Relaxed surfaces of FeNi2 (Cmcm)

Miller indices refer to the conventional cell with roughly a = 7.5 Å, b = 4.3 Å, c = 4.1 Å. A slab's termination, or an adsorbate's site, needn't be the most stable one. Unless it was free, the lattice is the bulk crystal's, which may come from another functional.

A (001) slab (6 Fe and 12 Ni atoms, net moment 24.3 μB), relaxed in RPBE:
18
Lattice="4.3987 0 0 -2.231 3.7909 0 0 0 24.5428" pbc="T T F"
Ni 1.484 0.04 7.134
Ni -0.718 1.299 7.134
Fe 1.478 2.586 7.074
Ni 2.884 2.488 9.144
Ni 0.681 3.747 9.144
Fe 0.685 1.197 9.152
Ni 1.494 0.029 11.232
Ni -0.733 1.303 11.232
Fe 1.49 2.606 11.239
Fe 0.677 1.184 13.304
Ni 2.901 2.488 13.31
Ni 0.673 3.762 13.31
Ni 1.486 0.043 15.398
Ni -0.716 1.303 15.398
Fe 1.483 2.593 15.391
Ni 2.886 2.492 17.408
Ni 0.684 3.751 17.408
Fe 0.689 1.205 17.469

A (001) slab with O added as an adsorbate (18 Fe, 36 Ni and 1 O atoms, net moment 73.5 μB), relaxed in RPBE with the first 27 atoms held:
55
Lattice="-0.0634 7.5817 0 -6.5663 -3.7909 0 0 0 24.5428" pbc="T T F"
Fe -5.088 -1.205 5.824
Fe -2.92 2.586 5.824
Fe -0.753 6.376 5.824
Ni -2.915 0.04 5.884
Ni -5.117 1.299 5.884
Ni -0.718 1.299 5.884
Ni -5.146 3.831 5.884
Ni -0.747 3.831 5.884
Ni -2.949 5.09 5.884
Fe -5.882 -2.593 7.902
Ni -3.682 -1.303 7.894
Ni -5.885 -0.043 7.894
Ni -1.486 -0.043 7.894
Fe -3.714 1.197 7.902
Ni -5.913 2.488 7.894
Ni -1.515 2.488 7.894
Ni -3.717 3.747 7.894
Fe -1.546 4.988 7.902
Fe -5.076 -1.184 9.989
Ni -2.904 0.029 9.982
Ni -5.132 1.303 9.982
Ni -0.733 1.303 9.982
Fe -2.908 2.606 9.989
Ni -5.135 3.82 9.982
Ni -0.737 3.82 9.982
Ni -2.964 5.094 9.982
Fe -0.741 6.397 9.989
Fe -5.838 -2.517 12.034
Ni -1.467 0.007 12.049
Fe -3.672 1.271 12.039
Ni -5.88 2.53 12.049
Fe -1.502 5.065 12.047
Ni -3.65 -1.26 12.057
Ni -5.864 0.006 12.057
Ni -1.485 2.528 12.056
Ni -3.698 3.793 12.056
Ni -4.388 -2.52 14.126
Ni -6.576 -1.269 14.126
Ni -2.187 -1.254 14.134
Fe -4.406 -0.013 14.124
Ni -6.601 1.27 14.134
Ni -2.22 1.259 14.128
Ni -4.419 2.516 14.128
Fe -2.234 3.786 14.101
Fe -0.07 7.569 14.101
Ni -0.768 1.192 16.111
Ni -5.212 3.733 16.111
Ni -0.825 3.728 16.104
Ni -2.998 4.971 16.105
Ni -2.943 -0.055 16.231
Ni -5.184 1.227 16.231
Fe -2.969 2.501 16.166
Fe -0.83 6.241 16.172
Fe -5.193 -1.389 16.261
O -4.454 -0.097 17.351

A (001) slab with O added as an adsorbate (18 Fe, 36 Ni and 1 O atoms, net moment 73.5 μB), relaxed in RPBE with the first 27 atoms held:
55
Lattice="-0.0634 7.5817 0 -6.5663 -3.7909 0 0 0 24.5428" pbc="T T F"
Fe -5.088 -1.205 5.824
Fe -2.92 2.586 5.824
Fe -0.753 6.376 5.824
Ni -2.915 0.04 5.884
Ni -5.117 1.299 5.884
Ni -0.718 1.299 5.884
Ni -5.146 3.831 5.884
Ni -0.747 3.831 5.884
Ni -2.949 5.09 5.884
Fe -5.882 -2.593 7.902
Ni -3.682 -1.303 7.894
Ni -5.885 -0.043 7.894
Ni -1.486 -0.043 7.894
Fe -3.714 1.197 7.902
Ni -5.913 2.488 7.894
Ni -1.515 2.488 7.894
Ni -3.717 3.747 7.894
Fe -1.546 4.988 7.902
Fe -5.076 -1.184 9.989
Ni -2.904 0.029 9.982
Ni -5.132 1.303 9.982
Ni -0.733 1.303 9.982
Fe -2.908 2.606 9.989
Ni -5.135 3.82 9.982
Ni -0.737 3.82 9.982
Ni -2.964 5.094 9.982
Fe -0.741 6.397 9.989
Fe -5.843 -2.52 12.036
Fe -3.669 1.265 12.045
Ni -3.697 3.796 12.044
Fe -1.506 5.068 12.042
Ni -3.652 -1.259 12.052
Ni -5.863 0.004 12.057
Ni -1.468 0.006 12.055
Ni -5.888 2.532 12.052
Ni -1.484 2.527 12.059
Ni -4.386 -2.525 14.106
Ni -2.189 -1.26 14.138
Fe -4.398 -0.013 14.125
Fe -0.019 -0.011 14.126
Ni -2.215 1.269 14.135
Ni -4.421 2.52 14.102
Ni -0.024 2.51 14.138
Fe -2.235 3.784 14.097
Ni -0.048 5.056 14.118
Ni -5.177 1.213 16.11
Ni -5.174 3.744 16.097
Ni -0.798 3.743 16.11
Ni -3.014 4.974 16.099
Fe -5.164 -1.324 16.17
Ni -0.753 1.24 16.242
Fe -3.033 2.498 16.158
Ni -3.009 -0.048 16.265
Fe -0.821 6.2 16.253
O -1.46 -0.082 17.357

A (001) slab (18 Fe and 36 Ni atoms, net moment 73.4 μB), relaxed in RPBE with the first 27 atoms held:
54
Lattice="-0.0634 7.5817 0 -6.5663 -3.7909 0 0 0 24.5428" pbc="T T F"
Fe -5.088 -1.205 5.824
Fe -2.92 2.586 5.824
Fe -0.753 6.376 5.824
Ni -2.915 0.04 5.884
Ni -5.117 1.299 5.884
Ni -0.718 1.299 5.884
Ni -5.146 3.831 5.884
Ni -0.747 3.831 5.884
Ni -2.949 5.09 5.884
Fe -5.882 -2.593 7.902
Ni -3.682 -1.303 7.894
Ni -5.885 -0.043 7.894
Ni -1.486 -0.043 7.894
Fe -3.714 1.197 7.902
Ni -5.913 2.488 7.894
Ni -1.515 2.488 7.894
Ni -3.717 3.747 7.894
Fe -1.546 4.988 7.902
Fe -5.076 -1.184 9.989
Ni -2.904 0.029 9.982
Ni -5.132 1.303 9.982
Ni -0.733 1.303 9.982
Fe -2.908 2.606 9.989
Ni -5.135 3.82 9.982
Ni -0.737 3.82 9.982
Ni -2.964 5.094 9.982
Fe -0.741 6.397 9.989
Fe -5.842 -2.524 12.042
Fe -3.675 1.266 12.043
Fe -1.507 5.056 12.042
Ni -3.654 -1.265 12.054
Ni -5.867 0 12.054
Ni -1.468 0 12.054
Ni -5.885 2.526 12.054
Ni -1.487 2.525 12.054
Ni -3.699 3.791 12.054
Ni -4.384 -2.527 14.128
Ni -6.584 -1.269 14.128
Fe -4.409 -0.018 14.123
Ni -2.217 1.262 14.129
Ni -4.417 2.521 14.129
Fe -2.241 3.773 14.124
Ni -0.048 5.055 14.128
Ni -2.249 6.313 14.128
Fe -0.073 7.564 14.124
Ni -2.965 -0.055 16.134
Ni -5.173 1.208 16.134
Ni -0.772 1.208 16.13
Ni -5.197 3.738 16.13
Ni -0.8 3.737 16.129
Ni -3.003 4.997 16.129
Fe -5.165 -1.341 16.201
Fe -3 2.446 16.201
Fe -0.83 6.24 16.202
